Relaxed surfaces of B4N5Be2F4H3 (R3)

Miller indices refer to the conventional cell with roughly a = 5.0 Å, c = 24.5 Å. A slab's termination, or an adsorbate's site, needn't be the most stable one. Unless it was free, the lattice is the bulk crystal's, which may come from another functional.

A (0001) slab (8 B, 4 Be, 8 F, 6 H and 10 N atoms), relaxed in r2SCAN+rVV10 with the first 15 atoms held:
36
Lattice="4.9985 0 0 -2.4993 4.3289 0 0 0 27.2414" pbc="T T F"
Be 2.499 1.443 10.182
Be 0 2.886 10.235
F 0 2.886 11.745
N 2.499 1.443 11.9
H 2.512 0.491 12.268
H 1.668 1.908 12.268
H 3.318 1.93 12.268
N 0 0 14.974
N 2.5 0 14.973
B 1.25 0.721 14.989
B 3.749 0.722 14.989
N -1.25 2.165 14.973
N 1.249 2.164 14.973
B 0 2.886 14.978
B 2.499 2.886 14.989
B 0 0 6.685
B 2.499 0 6.684
N 0.001 1.443 6.682
N 2.499 1.443 6.688
B -1.249 2.164 6.684
B 1.25 2.165 6.684
N -1.25 3.607 6.682
N 1.249 3.608 6.682
F -1.117 1.937 9.702
F 1.38 2.393 9.702
F -0.264 4.327 9.702
F 1.383 0.498 17.999
F 3.876 0.948 17.999
F 2.24 2.882 17.999
Be 0 0 18.468
Be 2.499 1.443 18.537
F 2.499 1.443 20.068
N 0 0 20.212
H 0.824 0.494 20.553
H 4.159 0.467 20.553
H 2.515 3.368 20.553

A (0001) slab (8 B, 4 Be, 8 F, 6 H and 10 N atoms), relaxed in r2SCAN+rVV10 with the first 14 atoms held:
36
Lattice="4.9985 0 0 -2.4993 4.3289 0 0 0 27.0058" pbc="T T F"
N 0 0 12.018
N 2.5 0 12.017
B 1.25 0.721 12.033
B 3.749 0.722 12.033
N -1.25 2.165 12.017
N 1.249 2.164 12.017
B 0 2.886 12.022
B 2.499 2.886 12.033
F 1.362 0.53 14.973
F 3.858 0.914 14.973
F 2.278 2.884 14.973
Be 0 0 15.489
Be 2.499 1.443 15.542
F 2.499 1.443 17.052
F -1.12 1.949 6.708
F 1.371 2.384 6.708
F -0.251 4.324 6.708
Be 2.499 1.443 7.179
Be 0 2.886 7.252
F 0 2.886 8.788
N 2.499 1.443 8.915
H 2.514 0.484 9.262
H 1.661 1.91 9.262
H 3.323 1.935 9.262
N 0 0 17.215
H 0.826 0.491 17.558
H 4.161 0.47 17.558
H 2.511 3.368 17.558
N 1.25 0.721 20.333
N 3.749 0.722 20.333
B 0 1.443 20.332
B 2.499 1.443 20.324
N 0 2.886 20.326
N 2.499 2.886 20.333
B -1.25 3.607 20.332
B 1.25 3.608 20.332
